Relaxed structures: I4/mmm Cs2HgO2(101) on Fm-3m Mg2Ge(111)

2 cells of Cs2HgO2(101) on 4 of Mg2Ge(111), with [010] along [10-1]; the film is strained by +2.9% and +2.1% in the plane and −2.3% along its normal. The learned potential PET-MAD placed the film on the substrate, for up to three pairs of terminations. DFT then relaxed up to 6 Å on each side of the interface, with the rest of the substrate held and the rest of the film rigid, and the same atoms of each slab alone.

The interface (20 Cs, 28 Ge, 10 Hg, 56 Mg and 20 O atoms), relaxed in r2SCAN+rVV10:
134
Lattice="4.4848 0 0 0 15.5359 0 0 0 57.6" pbc="T T F"
Mg 4.484 2.59 6.547
Mg 2.242 6.474 6.547
Mg 4.484 10.358 6.547
Mg 2.242 14.242 6.547
Ge 4.483 0 7.25
Ge 2.241 3.883 7.25
Ge 4.483 7.768 7.25
Ge 2.241 11.652 7.25
Mg 2.243 1.295 8.248
Mg 0.001 5.179 8.248
Mg 2.243 9.063 8.248
Mg 0.001 12.947 8.248
Mg 0.001 0 10.046
Mg 2.244 3.884 10.046
Mg 0.001 7.768 10.046
Mg 2.244 11.652 10.046
Ge 2.243 1.295 10.987
Ge 0 5.179 10.987
Ge 2.243 9.063 10.987
Ge 0 12.947 10.987
Mg 0 2.589 11.887
Mg 2.242 6.473 11.887
Mg 0 10.357 11.887
Mg 2.242 14.241 11.887
Mg 2.242 1.295 13.718
Mg 0 5.179 13.718
Mg 2.242 9.063 13.718
Mg 0 12.947 13.718
Ge 0 2.589 14.633
Ge 2.242 6.473 14.633
Ge 0 10.357 14.633
Ge 2.242 14.241 14.633
Mg 0 0 15.549
Mg 2.242 3.884 15.549
Mg 0 7.768 15.549
Mg 2.242 11.652 15.549
Mg 0 2.589 17.38
Mg 2.242 6.473 17.38
Mg 0 10.357 17.38
Mg 2.242 14.241 17.38
Ge 0 0 18.295
Ge 2.242 3.884 18.295
Ge 0 7.768 18.295
Ge 2.242 11.652 18.295
Mg 2.242 1.295 19.211
Mg 0 5.179 19.211
Mg 2.242 9.063 19.211
Mg 0 12.947 19.211
Mg 0 0 21.042
Mg 2.242 3.884 21.042
Mg 0 7.768 21.042
Mg 2.242 11.652 21.042
Ge 2.242 1.295 21.957
Ge 0 5.179 21.957
Ge 2.242 9.063 21.957
Ge 0 12.947 21.957
Mg 0 2.589 22.873
Mg 2.242 6.473 22.873
Mg 0 10.357 22.873
Mg 2.242 14.241 22.873
Mg 2.242 1.295 24.704
Mg 0 5.179 24.704
Mg 2.242 9.063 24.704
Mg 0 12.947 24.704
Ge 0.024 2.588 25.627
Ge 2.239 6.474 25.621
Ge 4.461 10.357 25.628
Ge 2.246 14.241 25.622
Mg 2.286 3.872 26.537
Mg 2.199 11.64 26.539
Mg 0.006 0.009 26.595
Mg 4.479 7.777 26.593
Mg 0.074 2.822 28.375
Mg 2.237 6.322 28.364
Mg 4.411 10.588 28.377
Mg 2.248 14.088 28.366
Ge 2.33 3.899 29.424
Ge 4.42 7.722 29.354
Ge 2.155 11.666 29.429
Ge 0.065 15.491 29.357
Mg 2.339 1.264 29.506
Mg 2.146 9.031 29.513
Mg 0.09 5.262 30.544
Mg 4.394 13.031 30.547
Cs 0.857 2.229 32.426
Cs 3.655 9.994 32.425
O 0.44 5.205 32.473
O 4.05 12.976 32.477
Hg 0.971 7 33.159
Hg 3.533 14.775 33.163
O 3.123 0.988 33.996
O 1.39 8.747 33.992
Cs 3.2 4.203 34.638
Cs 1.314 11.977 34.629
Cs 1.067 0.89 36.078
Cs 3.443 8.659 36.075
O 1.038 3.857 36.653
O 3.477 11.626 36.65
Hg 1.133 5.696 37.359
Hg 3.375 13.464 37.359
O 1.128 7.5 38.12
O 3.37 15.268 38.12
Cs 3.377 2.715 38.674
Cs 1.134 10.482 38.674
Cs 3.371 7.403 40.125
Cs 1.128 15.171 40.125
O 1.14 2.618 40.68
O 3.382 10.386 40.68
Hg 1.133 4.422 41.439
Hg 3.375 12.19 41.439
O 1.128 6.226 42.2
O 3.37 13.994 42.2
Cs 3.377 1.44 42.754
Cs 1.134 9.208 42.754
Cs 3.371 6.129 44.205
Cs 1.128 13.897 44.205
O 1.14 1.344 44.76
O 3.382 9.112 44.76
Hg 1.133 3.148 45.52
Hg 3.375 10.916 45.52
O 1.128 4.952 46.28
O 3.37 12.72 46.28
Cs 3.376 0.044 46.998
Cs 1.133 7.812 46.998
Cs 3.373 4.614 48.327
Cs 1.13 12.382 48.327
O 3.383 7.508 49.349
O 1.14 15.276 49.349
Hg 1.137 1.693 49.754
Hg 3.38 9.46 49.754
O 1.133 3.619 50.074
O 3.375 11.387 50.074
Cs 1.133 6.272 50.962
Cs 3.376 14.04 50.962

The strained slab of I4/mmm Cs2HgO2(101) alone (20 Cs, 10 Hg and 20 O atoms), relaxed in r2SCAN+rVV10:
50
Lattice="4.4848 0 0 0 15.5359 0 0 0 32" pbc="T T F"
Cs 1.135 2.445 6.59
Cs 3.377 10.213 6.59
O 1.139 5.099 7.473
O 3.382 12.867 7.473
Hg 1.137 7.028 7.775
Hg 3.379 14.796 7.775
O 3.376 1.22 8.135
O 1.134 8.988 8.135
Cs 3.38 4.115 9.196
Cs 1.138 11.883 9.196
Cs 1.135 0.922 10.496
Cs 3.378 8.69 10.496
O 1.138 3.765 11.261
O 3.38 11.533 11.261
Hg 1.134 5.635 11.885
Hg 3.377 13.403 11.885
O 1.129 7.439 12.646
O 3.372 15.207 12.646
Cs 3.378 2.654 13.2
Cs 1.136 10.422 13.2
Cs 3.372 7.343 14.65
Cs 1.13 15.11 14.65
O 1.142 2.558 15.205
O 3.384 10.326 15.205
Hg 1.134 4.361 15.965
Hg 3.377 12.129 15.965
O 1.129 6.165 16.726
O 3.372 13.933 16.726
Cs 3.378 1.38 17.28
Cs 1.136 9.148 17.28
Cs 3.372 6.069 18.73
Cs 1.13 13.836 18.73
O 1.142 1.284 19.285
O 3.384 9.051 19.285
Hg 1.134 3.087 20.046
Hg 3.377 10.855 20.046
O 1.129 4.891 20.806
O 3.372 12.659 20.806
Cs 1.135 7.751 21.524
Cs 3.377 15.519 21.524
Cs 3.374 4.553 22.853
Cs 1.132 12.321 22.853
O 3.385 7.448 23.875
O 1.142 15.216 23.875
Hg 1.139 1.632 24.28
Hg 3.381 9.4 24.28
O 1.134 3.558 24.6
O 3.377 11.326 24.6
Cs 1.135 6.211 25.488
Cs 3.377 13.979 25.488
